Relaxed structures: Sn3O4

In Sn3O4, one Sn atom in 12 (3-fold site) was replaced by Er or Lu. All runs used one cell of 28 atoms, in which the atoms and the lattice relaxed.

Sn3O4 (P21/c), relaxed in rev-vdW-DF2 (CP2K):
{"group": "P2_1/c", "cell": {"a": 8.477, "b": 5.004, "c": 5.869, "beta": 95.87}, "sites": [["O", "4e", 0.0935, 0.1967, 0.7257], ["O", "4e", 0.2293, 0.6677, 0.5086], ["Sn", "2a", 0, 0, 0], ["Sn", "4e", 0.3172, 0.0005, 0.7049]]}

Lu substituting for Sn (3-fold site) in Sn3O4 (P21/c), 1 in 12, relaxed in r2SCAN+D3(BJ) (our DFT code):
28
Lattice="-0.4068 4.8179 5.7724 -0.4454 -4.8103 5.7627 7.9459 0.032 0.041" pbc="T T T"
O 7.011 -0.924 1.625
Sn 5.129 0.034 1.732
O 1.679 -1.563 2.812
O 5.944 1.529 2.917
Sn -0.192 2.43 2.911
Lu 2.327 -0.065 4.033
O 0.554 1.028 4.241
O 6.852 -1.392 4.5
O 6.76 3.433 4.494
Sn 4.952 -2.3 4.606
Sn 4.907 2.357 4.56
O 1.407 3.922 5.745
Sn 7.457 -4.762 5.801
O 5.614 -3.818 5.836
O 1.494 -0.883 5.782
Sn -0.407 0 5.767
O 5.659 0.908 5.835
Sn 2.13 2.363 6.879
Sn 2.149 -2.418 7.005
O 0.291 -3.402 7.113
O 0.26 1.43 7.062
O 6.634 -0.924 7.391
Sn 4.764 0.021 7.53
O 1.236 -1.5 8.664
O 5.421 1.591 8.71
Sn 7.312 2.439 8.671
Sn 1.926 0.033 9.88
O 0.043 0.988 9.96

Lu substituting for Sn (3-fold site) in Sn3O4 (P21/c), 1 in 12, relaxed in rVV10 (our DFT code):
28
Lattice="-0.4453 4.9439 5.8943 -0.4689 -4.934 5.8838 8.1168 0.0198 0.0118" pbc="T T T"
O 7.167 -0.968 1.625
Sn 5.256 0.017 1.758
O 1.718 -1.616 2.882
O 6.037 1.58 2.952
Sn -0.217 2.49 2.968
Lu 2.305 -0.05 4.088
O 0.529 1.06 4.332
O 6.997 -1.439 4.568
O 6.897 3.512 4.552
Sn 5.063 -2.368 4.696
Sn 5.013 2.411 4.659
Sn 7.607 -4.899 5.891
O 5.714 -3.963 5.921
O 1.525 -0.864 5.891
Sn -0.441 0.003 5.895
O 5.749 0.888 5.927
O 1.423 4.056 5.872
Sn 2.133 2.433 7.005
Sn 2.154 -2.481 7.113
O 0.238 1.461 7.221
O 0.274 -3.504 7.277
O 6.754 -0.969 7.515
Sn 4.855 0.01 7.688
Sn 7.434 2.492 8.826
O 1.247 -1.583 8.851
O 5.496 1.653 8.856
Sn 1.908 0.033 10.055
O 0.003 1.022 10.172

Lu substituting for Sn (3-fold site) in Sn3O4 (P21/c), 1 in 12, relaxed in BEEF-vdW (VASP):
28
Lattice="-0.4469 4.9829 5.9032 -0.4617 -4.9768 5.8967 8.3008 0.0121 0.0293" pbc="T T T"
O 7.364 -0.974 1.652
Sn 5.452 0.015 1.769
O 1.725 -1.632 2.902
O 6.215 1.595 2.956
Lu 2.289 -0.052 4.116
O 0.514 1.054 4.332
O 7.196 -1.467 4.6
O 7.088 3.514 4.578
Sn 5.271 -2.411 4.719
Sn 5.194 2.398 4.675
Sn 7.796 -4.957 5.916
O 5.912 -4.023 5.935
O 1.522 -0.862 5.924
Sn -0.438 0.005 5.912
O 5.951 0.885 5.949
O 1.422 4.101 5.893
Sn 2.127 2.47 7.025
Sn 2.142 -2.503 7.133
O 0.242 1.484 7.234
O 0.265 -3.518 7.281
O 6.947 -0.975 7.55
Sn 5.055 0.017 7.709
Sn -0.676 2.494 8.831
Sn 7.612 -2.456 8.896
O 1.246 -1.621 8.883
O 5.697 1.663 8.88
Sn 1.897 0.017 10.071
O 0.002 1.016 10.185

Lu substituting for Sn (3-fold site) in Sn3O4 (P21/c), 1 in 12, relaxed in r2SCAN+D3(BJ)-ATM (our DFT code):
28
Lattice="-0.4049 4.8232 5.7765 -0.4436 -4.8162 5.7672 7.9655 0.0321 0.045" pbc="T T T"
O 7.032 -0.924 1.631
Sn 5.149 0.034 1.737
O 1.681 -1.565 2.815
O 5.963 1.531 2.922
Sn -0.192 2.432 2.913
Lu 2.329 -0.066 4.037
O 0.555 1.028 4.243
O 6.874 -1.394 4.509
O 6.782 3.434 4.502
Sn 4.974 -2.303 4.615
Sn 4.925 2.355 4.568
O 1.409 3.928 5.75
Sn 7.478 -4.769 5.808
O 5.634 -3.825 5.843
O 1.496 -0.884 5.787
Sn -0.404 0.001 5.773
O 5.682 0.909 5.845
Sn 2.133 2.369 6.884
Sn 2.149 -2.421 7.008
O 0.291 -3.404 7.117
O 0.263 1.433 7.068
O 6.658 -0.924 7.403
Sn 4.788 0.022 7.541
O 1.239 -1.506 8.672
O 5.444 1.595 8.72
Sn 7.335 2.443 8.682
Sn 1.927 0.031 9.885
O 0.044 0.987 9.965

Lu substituting for Sn (3-fold site) in Sn3O4 (P21/c), 1 in 12, relaxed in rev-vdW-DF2 (CP2K):
28
Lattice="-0.4737 4.9626 5.8888 -0.4941 -4.9611 5.8859 8.1743 0.0171 -0.0209" pbc="T T T"
O 7.219 -0.976 1.587
Sn 5.3 0.007 1.746
O 1.716 -1.623 2.899
O 6.074 1.593 2.92
Sn -0.233 2.492 2.959
Lu 2.279 -0.059 4.094
O 0.52 1.047 4.327
O 7.034 -1.45 4.545
O 6.936 3.516 4.501
Sn 5.04 2.401 4.643
Sn 5.097 -2.386 4.691
O 5.726 -4.025 5.879
O 1.521 -0.847 5.892
Sn -0.463 0.005 5.896
O 5.779 0.869 5.9
O 1.398 4.096 5.858
Sn 2.101 2.459 6.978
Sn 2.119 -2.514 7.09
O 0.21 1.478 7.219
O 0.228 -3.513 7.26
O 6.787 -0.975 7.48
Sn 4.887 0.007 7.683
O 5.509 1.673 8.829
Sn 7.451 2.506 8.792
O 1.22 -1.641 8.856
Sn 1.855 0.025 10.017
O -0.046 1.028 10.167
Sn 7.156 0.031 11.737
